Relaxed structures from a DFT study of V4O7 (P-1)

They can include metastable forms and reference structures, such as a clean host or a free molecule. Learned potentials proposed many of the starting structures, and made any amorphous part.

A crystal (V4O7, net moment 12 μB), relaxed in rev-vdW-DF2:
{"group": "P-1", "cell": {"a": 5.518, "b": 6.765, "c": 7.007, "alpha": 64.42, "beta": 70.66, "gamma": 75.18}, "sites": [["O", "2i", 0.0274, 0.1724, 0.0189], ["O", "2i", 0.0838, 0.3897, 0.2576], ["O", "2i", 0.1704, 0.7755, 0.2978], ["O", "2i", 0.2065, 0.947, 0.5648], ["O", "2i", 0.3542, 0.3338, 0.5907], ["O", "2i", 0.3996, 0.5324, 0.8399], ["O", "2i", 0.4711, 0.8971, 0.8627], ["V", "2i", 0.182, 0.1029, 0.2587], ["V", "2i", 0.187, 0.093, 0.7614], ["V", "2i", 0.2814, 0.629, 0.5847], ["V", "2i", 0.2895, 0.6284, 0.082]]}
